Relaxed crystal structures

LaNi2Ir3 (P6/mmm), relaxed in r2SCAN:
{"group": "P6/mmm", "cell": {"a": 5.275, "c": 4.034}, "sites": [["La", "1a", 0, 0, 0], ["Ni", "2c", "1/3", "2/3", 0], ["Ir", "3g", 0.5, 0, 0.5]]}

LaNi2Ru3 (P6/mmm), relaxed in r2SCAN:
{"group": "P6/mmm", "cell": {"a": 5.157, "c": 4.162}, "sites": [["La", "1a", 0, 0, 0], ["Ni", "2c", "1/3", "2/3", 0], ["Ru", "3g", 0.5, 0, 0.5]]}

LaNiSi (P213), relaxed in r2SCAN:
{"group": "P2_13", "cell": {"a": 6.227}, "sites": [["La", "4a", 0.1174, 0.1174, 0.1174], ["Ni", "4a", 0.8386, 0.8386, 0.8386], ["Si", "4a", 0.4098, 0.4098, 0.4098]]}

LaNi2Ir3 (P6/mmm), relaxed in PBEsol:
{"group": "P6/mmm", "cell": {"a": 5.236, "c": 4.022}, "sites": [["La", "1a", 0, 0, 0], ["Ni", "2c", "1/3", "2/3", 0], ["Ir", "3g", 0.5, 0, 0.5]]}

LaNi2Ir3 (Amm2), relaxed in r2SCAN:
{"group": "Amm2", "cell": {"a": 4.158, "b": 5.332, "c": 8.79}, "sites": [["La", "2a", 0, 0, 0], ["Ni", "2a", 0, 0, 0.3471], ["Ir", "2a", 0, 0, 0.6549], ["Ni", "2b", 0.5, 0, 0.4953], ["Ir", "4e", 0.5, 0.2449, 0.2477]]}

LaNi2Ir3 (Cm), relaxed in r2SCAN:
{"group": "Cm", "cell": {"a": 8.771, "b": 4.889, "c": 5.436, "beta": 120.95}, "sites": [["La", "2a", 0, 0, 0], ["Ni", "4b", 0.0976, 0.2546, 0.5451], ["Ir", "2a", 0.341, 0, 0.0386], ["Ir", "2a", 0.3518, 0, 0.5555], ["Ir", "2a", 0.8046, 0, 0.3927]]}
